Relaxed structures: FeCo2B4

In FeCo2B4, a fraction x of the Fe atoms was replaced by V. Every composition used one cell of 14 atoms with 2 of these sites, and the atoms and the lattice relaxed.

VFeCo4B8 (C2/m), spin-polarized, relaxed in PBEsol:
{"group": "C2/m", "cell": {"a": 4.155, "b": 12.263, "c": 4.15, "beta": 90.27}, "sites": [["B", "4g", 0, 0.4295, 0], ["B", "4h", 0, 0.0704, 0.5], ["B", "8j", 0.2457, 0.1497, 0.2468], ["Co", "8j", 0.2452, 0.3153, 0.2535], ["Fe", "2d", 0, 0.5, 0.5], ["V", "2a", 0, 0, 0]]}

VCo2B4 (Immm), relaxed in r2SCAN:
{"group": "Immm", "cell": {"a": 2.957, "b": 2.973, "c": 12.223}, "sites": [["B", "4i", 0, 0, 0.4288], ["B", "4j", 0, 0.5, 0.1493], ["Co", "4j", 0, 0.5, 0.315], ["V", "2a", 0, 0, 0]]}

VCo2B4 (Immm), relaxed in PBEsol:
{"group": "Immm", "cell": {"a": 2.951, "b": 2.958, "c": 12.215}, "sites": [["B", "4i", 0, 0, 0.429], ["B", "4j", 0, 0.5, 0.1493], ["Co", "4j", 0, 0.5, 0.3152], ["V", "2a", 0, 0, 0]]}

VCo2B4 (Immm), relaxed in HSE06:
{"group": "Immm", "cell": {"a": 2.943, "b": 2.947, "c": 12.175}, "sites": [["B", "4i", 0, 0, 0.4289], ["B", "4j", 0, 0.5, 0.3505], ["Co", "4j", 0, 0.5, 0.1858], ["V", "2a", 0, 0, 0]]}

VCo2B4 (Immm), relaxed in HISS:
{"group": "Immm", "cell": {"a": 2.919, "b": 2.934, "c": 12.112}, "sites": [["B", "4i", 0, 0, 0.429], ["B", "4j", 0, 0.5, 0.3504], ["Co", "4j", 0, 0.5, 0.1861], ["V", "2a", 0, 0, 0]]}
